Relaxed structures from a DFT study of the reaction BH2* → BH* + H* (decomposition of an adsorbed fragment; the group's H moves to a surface Si atom that is three or more bonds from its site, and its B atom bonds to a surface Si atom that is two bonds from its site) at the two atoms of one dimer (Si-BH2 and Si-H) on otherwise clean Si(001)-2×1, with one P atom just under the site

They can include metastable forms and reference structures, such as a clean host or a free molecule. Learned potentials proposed many of the starting structures, and made any amorphous part.

A slab (BH35PSi111, net moment 1 μB), relaxed in r2SCAN+rVV10 with the first 64 atoms held:
148
Lattice="15.3748 0 0 0 15.3748 0 0 0 25" pbc="T T F"
H 1.922 0.789 6
H 5.766 0.789 6
H 9.609 0.789 6
H 13.453 0.789 6
H 1.922 3.055 6
H 5.766 3.055 6
H 9.609 3.055 6
H 13.453 3.055 6
H 1.922 4.633 6
H 5.766 4.633 6
H 9.609 4.633 6
H 13.453 4.633 6
H 1.922 6.899 6
H 5.766 6.899 6
H 9.609 6.899 6
H 13.453 6.899 6
H 1.922 8.476 6
H 5.766 8.476 6
H 9.609 8.476 6
H 13.453 8.476 6
H 1.922 10.742 6
H 5.766 10.742 6
H 9.609 10.742 6
H 13.453 10.742 6
H 1.922 12.32 6
H 5.766 12.32 6
H 9.609 12.32 6
H 13.453 12.32 6
H 1.922 14.586 6
H 5.766 14.586 6
H 9.609 14.586 6
H 13.453 14.586 6
Si 1.922 1.922 6.968
Si 5.766 1.922 6.968
Si 9.609 1.922 6.968
Si 13.453 1.922 6.968
Si 1.922 5.766 6.968
Si 5.766 5.766 6.968
Si 9.609 5.766 6.968
Si 13.453 5.766 6.968
Si 1.922 9.609 6.968
Si 5.766 9.609 6.968
Si 9.609 9.609 6.968
Si 13.453 9.609 6.968
Si 1.922 13.453 6.968
Si 5.766 13.453 6.968
Si 9.609 13.453 6.968
Si 13.453 13.453 6.968
Si 0 1.922 8.327
Si 3.844 1.922 8.327
Si 7.687 1.922 8.327
Si 11.531 1.922 8.327
Si 0 5.766 8.327
Si 3.844 5.766 8.327
Si 7.687 5.766 8.327
Si 11.531 5.766 8.327
Si 0 9.609 8.327
Si 3.844 9.609 8.327
Si 7.687 9.609 8.327
Si 11.531 9.609 8.327
Si 0 13.453 8.327
Si 3.844 13.453 8.327
Si 7.687 13.453 8.327
Si 11.531 13.453 8.327
Si 15.34 0 9.695
Si 7.643 3.847 9.69
Si 15.318 3.843 9.681
Si 3.875 3.852 9.701
Si 11.535 3.853 9.703
Si 3.885 7.676 9.66
Si 7.67 7.689 9.666
Si 11.591 7.676 9.679
Si 15.359 7.683 9.681
Si 3.846 11.542 9.667
Si 7.64 11.531 9.675
Si 11.568 11.54 9.668
Si 15.319 11.535 9.673
Si 3.909 15.371 9.691
Si 7.676 15.371 9.701
Si 11.555 15.367 9.715
Si 1.946 0.004 10.938
Si 1.898 3.845 10.945
Si 1.952 7.685 10.94
Si 9.626 7.678 10.93
Si 1.892 11.538 10.939
Si 9.61 11.554 10.917
Si 9.57 3.847 10.998
Si 9.604 15.355 11.026
Si 13.432 3.829 11.136
Si 5.775 7.675 11.081
Si 13.483 7.674 11.131
Si 13.443 11.541 11.126
Si 5.724 11.567 11.09
Si 13.457 -0.001 11.163
Si 5.772 3.84 11.165
Si 5.801 15.37 11.157
Si 9.727 9.621 12.176
Si 1.923 1.922 12.271
Si 9.598 1.923 12.33
Si 1.952 5.769 12.274
Si 9.584 5.798 12.305
Si 1.942 9.611 12.257
Si 9.582 13.401 12.341
Si 1.914 13.459 12.268
Si 5.692 9.617 12.404
Si 13.462 5.749 12.533
Si 13.507 9.608 12.506
Si 5.784 1.914 12.571
Si 13.43 1.927 12.574
Si 5.807 5.8 12.552
Si 5.768 13.435 12.572
Si 13.433 13.441 12.565
Si 7.788 9.633 13.417
Si 11.483 9.606 13.72
Si 3.744 1.813 13.799
Si 11.398 1.897 13.836
Si 0.103 2.026 13.801
Si 7.788 2.075 13.845
Si 0.119 5.65 13.805
Si 11.421 5.736 13.777
P 7.822 5.835 13.812
Si 3.775 5.881 13.825
Si 3.757 9.508 13.79
Si 0.133 9.71 13.789
Si 0.098 13.339 13.804
Si 11.399 13.454 13.824
Si 3.732 13.569 13.799
Si 7.76 13.289 13.903
Si 2.878 3.845 14.542
Si 1.009 7.679 14.528
Si 2.864 11.536 14.526
Si 0.985 15.369 14.536
Si 8.639 0.007 14.583
Si 10.632 3.852 14.901
Si 10.848 7.696 14.922
Si 8.474 7.861 14.895
Si 10.861 11.472 14.983
Si 8.475 11.27 15.064
Si 10.863 15.358 15.115
Si 3.211 0.004 15.262
Si 0.652 3.838 15.257
Si 8.241 3.978 15.293
Si 3.236 7.703 15.265
Si 0.642 11.521 15.253
B 7.588 9.527 15.551
H 6.404 9.532 15.735
H 11.301 7.732 16.343
H 11.397 11.41 16.374

A slab (BH35PSi111, net moment 1 μB), relaxed in r2SCAN+rVV10 with the first 64 atoms held:
148
Lattice="15.3748 0 0 0 15.3748 0 0 0 25" pbc="T T F"
H 1.922 0.789 6
H 5.766 0.789 6
H 9.609 0.789 6
H 13.453 0.789 6
H 1.922 3.055 6
H 5.766 3.055 6
H 9.609 3.055 6
H 13.453 3.055 6
H 1.922 4.633 6
H 5.766 4.633 6
H 9.609 4.633 6
H 13.453 4.633 6
H 1.922 6.899 6
H 5.766 6.899 6
H 9.609 6.899 6
H 13.453 6.899 6
H 1.922 8.476 6
H 5.766 8.476 6
H 9.609 8.476 6
H 13.453 8.476 6
H 1.922 10.742 6
H 5.766 10.742 6
H 9.609 10.742 6
H 13.453 10.742 6
H 1.922 12.32 6
H 5.766 12.32 6
H 9.609 12.32 6
H 13.453 12.32 6
H 1.922 14.586 6
H 5.766 14.586 6
H 9.609 14.586 6
H 13.453 14.586 6
Si 1.922 1.922 6.968
Si 5.766 1.922 6.968
Si 9.609 1.922 6.968
Si 13.453 1.922 6.968
Si 1.922 5.766 6.968
Si 5.766 5.766 6.968
Si 9.609 5.766 6.968
Si 13.453 5.766 6.968
Si 1.922 9.609 6.968
Si 5.766 9.609 6.968
Si 9.609 9.609 6.968
Si 13.453 9.609 6.968
Si 1.922 13.453 6.968
Si 5.766 13.453 6.968
Si 9.609 13.453 6.968
Si 13.453 13.453 6.968
Si 0 1.922 8.327
Si 3.844 1.922 8.327
Si 7.687 1.922 8.327
Si 11.531 1.922 8.327
Si 0 5.766 8.327
Si 3.844 5.766 8.327
Si 7.687 5.766 8.327
Si 11.531 5.766 8.327
Si 0 9.609 8.327
Si 3.844 9.609 8.327
Si 7.687 9.609 8.327
Si 11.531 9.609 8.327
Si 0 13.453 8.327
Si 3.844 13.453 8.327
Si 7.687 13.453 8.327
Si 11.531 13.453 8.327
Si 3.895 0 9.681
Si 15.336 0.001 9.692
Si 3.864 3.848 9.692
Si 7.636 3.846 9.686
Si 15.313 3.842 9.679
Si 11.533 3.852 9.699
Si 3.899 7.684 9.672
Si 7.67 7.691 9.671
Si 11.598 7.674 9.676
Si 15.36 7.686 9.688
Si 3.863 11.532 9.681
Si 7.642 11.528 9.681
Si 11.576 11.541 9.665
Si 15.321 11.531 9.679
Si 7.669 15.372 9.694
Si 11.555 15.369 9.71
Si 1.937 0.003 10.937
Si 1.892 3.845 10.944
Si 1.957 7.689 10.943
Si 9.635 7.674 10.919
Si 1.898 11.532 10.942
Si 9.619 11.555 10.908
Si 9.566 3.844 10.986
Si 9.601 15.36 11.011
Si 5.783 0.007 11.134
Si 5.755 3.83 11.146
Si 13.429 3.828 11.133
Si 5.79 7.7 11.113
Si 13.479 7.681 11.141
Si 5.744 11.536 11.126
Si 13.441 11.536 11.135
Si 13.454 0.002 11.159
Si 9.759 9.619 12.153
Si 1.912 1.922 12.27
Si 9.597 1.923 12.322
Si 1.946 5.768 12.271
Si 9.584 5.791 12.29
Si 1.951 9.61 12.27
Si 9.585 13.411 12.319
Si 1.903 13.457 12.265
Si 13.458 5.748 12.528
Si 5.78 5.784 12.521
Si 5.765 9.612 12.523
Si 13.479 9.61 12.536
Si 5.731 13.455 12.534
Si 5.768 1.914 12.562
Si 13.423 1.927 12.573
Si 13.427 13.446 12.559
Si 7.92 9.615 13.517
P 7.784 5.793 13.747
Si 3.732 1.808 13.797
Si 11.389 1.892 13.832
Si 0.093 2.031 13.803
Si 7.776 2.086 13.83
Si 0.114 5.652 13.8
Si 11.419 5.72 13.771
Si 3.767 5.872 13.822
Si 3.761 9.5 13.821
Si 11.449 9.602 13.771
Si 0.128 9.713 13.795
Si 0.088 13.345 13.801
Si 7.719 13.367 13.826
Si 11.393 13.475 13.814
Si 3.715 13.567 13.794
Si 0.975 0 14.535
Si 2.861 3.838 14.536
Si 1.003 7.68 14.532
Si 2.859 11.531 14.536
Si 8.65 0.037 14.56
Si 10.623 3.843 14.897
Si 10.821 7.646 14.944
Si 8.423 7.734 14.957
Si 8.41 11.422 15.049
Si 10.823 11.524 14.992
Si 10.868 15.362 15.139
Si 3.2 0.001 15.262
Si 0.636 3.842 15.263
Si 8.227 3.984 15.266
Si 3.228 7.685 15.277
Si 0.635 11.528 15.254
B 8.07 9.558 15.637
H 9.223 9.473 15.992
H 11.279 7.68 16.363
H 11.337 11.466 16.392

A slab (BH37PSi111, net moment 1 μB), relaxed in r2SCAN+rVV10 with the first 64 atoms held:
150
Lattice="15.3748 0 0 0 15.3748 0 0 0 25" pbc="T T F"
H 1.922 0.789 6
H 5.766 0.789 6
H 9.609 0.789 6
H 13.453 0.789 6
H 1.922 3.055 6
H 5.766 3.055 6
H 9.609 3.055 6
H 13.453 3.055 6
H 1.922 4.633 6
H 5.766 4.633 6
H 9.609 4.633 6
H 13.453 4.633 6
H 1.922 6.899 6
H 5.766 6.899 6
H 9.609 6.899 6
H 13.453 6.899 6
H 1.922 8.476 6
H 5.766 8.476 6
H 9.609 8.476 6
H 13.453 8.476 6
H 1.922 10.742 6
H 5.766 10.742 6
H 9.609 10.742 6
H 13.453 10.742 6
H 1.922 12.32 6
H 5.766 12.32 6
H 9.609 12.32 6
H 13.453 12.32 6
H 1.922 14.586 6
H 5.766 14.586 6
H 9.609 14.586 6
H 13.453 14.586 6
Si 1.922 1.922 6.968
Si 5.766 1.922 6.968
Si 9.609 1.922 6.968
Si 13.453 1.922 6.968
Si 1.922 5.766 6.968
Si 5.766 5.766 6.968
Si 9.609 5.766 6.968
Si 13.453 5.766 6.968
Si 1.922 9.609 6.968
Si 5.766 9.609 6.968
Si 9.609 9.609 6.968
Si 13.453 9.609 6.968
Si 1.922 13.453 6.968
Si 5.766 13.453 6.968
Si 9.609 13.453 6.968
Si 13.453 13.453 6.968
Si 0 1.922 8.327
Si 3.844 1.922 8.327
Si 7.687 1.922 8.327
Si 11.531 1.922 8.327
Si 0 5.766 8.327
Si 3.844 5.766 8.327
Si 7.687 5.766 8.327
Si 11.531 5.766 8.327
Si 0 9.609 8.327
Si 3.844 9.609 8.327
Si 7.687 9.609 8.327
Si 11.531 9.609 8.327
Si 0 13.453 8.327
Si 3.844 13.453 8.327
Si 7.687 13.453 8.327
Si 11.531 13.453 8.327
Si 3.882 0.002 9.69
Si 7.651 0.001 9.694
Si 11.554 0.005 9.711
Si 15.348 0 9.689
Si 3.854 3.838 9.674
Si 7.644 3.842 9.673
Si 11.588 3.843 9.669
Si 15.354 3.842 9.676
Si 3.863 7.692 9.665
Si 7.658 7.69 9.669
Si 11.594 7.691 9.681
Si 15.361 7.69 9.681
Si 3.868 11.53 9.696
Si 7.637 11.529 9.694
Si 11.554 11.523 9.693
Si 15.336 11.531 9.682
Si 9.619 3.817 10.911
Si 9.62 7.726 10.927
Si 9.588 0.01 11.001
Si 1.918 3.841 10.97
Si 1.936 7.694 10.965
Si 1.906 11.535 10.963
Si 9.59 11.51 10.969
Si 1.93 15.373 10.964
Si 5.773 -0.001 11.147
Si 13.46 -0.001 11.144
Si 5.745 3.798 11.103
Si 13.469 3.836 11.113
Si 5.76 7.726 11.082
Si 13.484 7.699 11.131
Si 13.445 11.527 11.13
Si 5.755 11.535 11.159
Si 9.73 5.766 12.158
Si 1.922 1.917 12.285
Si 9.563 1.959 12.323
Si 1.965 5.77 12.276
Si 1.914 9.615 12.281
Si 9.578 9.59 12.319
Si 9.569 13.434 12.295
Si 1.915 13.453 12.286
Si 5.687 5.768 12.394
Si 13.488 1.929 12.537
Si 13.538 5.761 12.499
Si 13.471 9.612 12.547
Si 13.471 13.446 12.542
Si 5.744 1.921 12.569
Si 5.731 9.596 12.554
Si 5.75 13.46 12.568
P 7.798 5.758 13.399
Si 11.493 5.766 13.704
Si 3.724 1.809 13.81
Si 0.121 2.031 13.814
Si 11.446 1.978 13.772
Si 0.157 5.663 13.801
Si 3.772 5.872 13.825
Si 3.716 9.506 13.805
Si 7.747 9.52 13.832
Si 11.421 9.612 13.775
Si 0.112 9.713 13.814
Si 0.108 13.345 13.812
Si 11.428 13.393 13.774
Si 7.783 13.48 13.819
Si 3.722 13.559 13.811
Si 7.76 1.968 13.86
Si 2.889 3.842 14.523
Si 1.001 7.693 14.522
Si 2.855 11.534 14.526
Si 0.969 15.372 14.527
Si 10.491 0.005 14.551
Si 10.8 3.909 14.948
Si 8.41 4.046 14.941
Si 8.443 7.48 14.934
Si 10.835 7.646 14.931
Si 8.358 11.497 15.022
Si 10.766 11.503 15.022
Si 8.29 0.027 15.162
Si 0.665 3.852 15.264
Si 3.225 7.695 15.271
Si 0.634 11.529 15.267
Si 3.189 15.371 15.265
B 7.566 5.775 15.505
H 6.378 5.788 15.659
H 11.296 7.577 16.349
H 11.275 3.959 16.36
H 7.856 11.504 16.428
H 11.318 11.517 16.407

A slab (BH35PSi111, net moment 1 μB), relaxed in r2SCAN+rVV10 with the first 64 atoms held:
148
Lattice="15.3748 0 0 0 15.3748 0 0 0 25" pbc="T T F"
H 1.922 0.789 6
H 5.766 0.789 6
H 9.609 0.789 6
H 13.453 0.789 6
H 1.922 3.055 6
H 5.766 3.055 6
H 9.609 3.055 6
H 13.453 3.055 6
H 1.922 4.633 6
H 5.766 4.633 6
H 9.609 4.633 6
H 13.453 4.633 6
H 1.922 6.899 6
H 5.766 6.899 6
H 9.609 6.899 6
H 13.453 6.899 6
H 1.922 8.476 6
H 5.766 8.476 6
H 9.609 8.476 6
H 13.453 8.476 6
H 1.922 10.742 6
H 5.766 10.742 6
H 9.609 10.742 6
H 13.453 10.742 6
H 1.922 12.32 6
H 5.766 12.32 6
H 9.609 12.32 6
H 13.453 12.32 6
H 1.922 14.586 6
H 5.766 14.586 6
H 9.609 14.586 6
H 13.453 14.586 6
Si 1.922 1.922 6.968
Si 5.766 1.922 6.968
Si 9.609 1.922 6.968
Si 13.453 1.922 6.968
Si 1.922 5.766 6.968
Si 5.766 5.766 6.968
Si 9.609 5.766 6.968
Si 13.453 5.766 6.968
Si 1.922 9.609 6.968
Si 5.766 9.609 6.968
Si 9.609 9.609 6.968
Si 13.453 9.609 6.968
Si 1.922 13.453 6.968
Si 5.766 13.453 6.968
Si 9.609 13.453 6.968
Si 13.453 13.453 6.968
Si 0 1.922 8.327
Si 3.844 1.922 8.327
Si 7.687 1.922 8.327
Si 11.531 1.922 8.327
Si 0 5.766 8.327
Si 3.844 5.766 8.327
Si 7.687 5.766 8.327
Si 11.531 5.766 8.327
Si 0 9.609 8.327
Si 3.844 9.609 8.327
Si 7.687 9.609 8.327
Si 11.531 9.609 8.327
Si 0 13.453 8.327
Si 3.844 13.453 8.327
Si 7.687 13.453 8.327
Si 11.531 13.453 8.327
Si 3.907 0.004 9.688
Si 7.662 0.001 9.692
Si 11.55 0.004 9.713
Si 15.344 0 9.692
Si 3.865 3.838 9.679
Si 7.655 3.841 9.679
Si 11.58 3.842 9.671
Si 15.334 3.843 9.673
Si 3.873 7.694 9.654
Si 7.667 7.691 9.667
Si 11.58 7.691 9.687
Si 15.344 7.687 9.686
Si 3.876 11.531 9.696
Si 7.644 11.529 9.695
Si 11.545 11.522 9.692
Si 15.321 11.53 9.675
Si 1.946 0.002 10.939
Si 1.906 3.843 10.945
Si 9.624 3.804 10.928
Si 1.94 7.692 10.937
Si 9.615 7.701 10.946
Si 1.897 11.535 10.939
Si 9.589 0.009 11.007
Si 9.591 11.504 10.981
Si 5.755 3.805 11.115
Si 13.459 3.836 11.122
Si 5.761 7.735 11.068
Si 13.467 7.68 11.146
Si 13.438 11.525 11.127
Si 5.792 0.018 11.155
Si 13.457 0.005 11.151
Si 5.761 11.541 11.163
Si 9.732 5.741 12.188
Si 1.93 1.92 12.272
Si 9.583 1.944 12.34
Si 1.957 5.772 12.263
Si 1.913 9.612 12.262
Si 9.571 9.582 12.323
Si 9.572 13.431 12.299
Si 1.922 13.456 12.267
Si 5.718 5.792 12.389
Si 13.471 5.746 12.535
Si 5.751 9.594 12.55
Si 13.452 9.61 12.542
Si 13.462 13.441 12.537
Si 5.801 1.936 12.599
Si 13.452 1.933 12.552
Si 5.777 13.474 12.568
P 7.797 5.796 13.4
Si 3.749 1.811 13.8
Si 0.112 2.04 13.8
Si 11.435 2.062 13.813
Si 0.13 5.656 13.791
Si 11.439 5.66 13.785
Si 3.783 5.881 13.808
Si 3.725 9.499 13.791
Si 7.75 9.509 13.849
Si 11.417 9.588 13.782
Si 0.104 9.716 13.801
Si 0.108 13.347 13.8
Si 11.433 13.403 13.782
Si 7.798 13.504 13.835
Si 3.739 13.57 13.801
Si 7.818 2.003 13.908
Si 0.981 0.007 14.535
Si 10.543 0.044 14.543
Si 2.887 3.845 14.526
Si 1.004 7.686 14.525
Si 2.861 11.537 14.528
Si 8.441 7.47 14.946
Si 10.834 7.616 14.931
Si 8.624 4.042 14.987
Si 8.342 11.503 15.019
Si 10.742 11.5 14.961
Si 8.339 0.037 15.174
Si 3.205 0.004 15.261
Si 0.664 3.853 15.255
Si 10.962 3.882 15.263
Si 3.23 7.693 15.266
Si 0.638 11.531 15.253
B 7.625 5.703 15.463
H 6.444 5.657 15.66
H 11.277 7.596 16.356
H 7.853 11.51 16.428
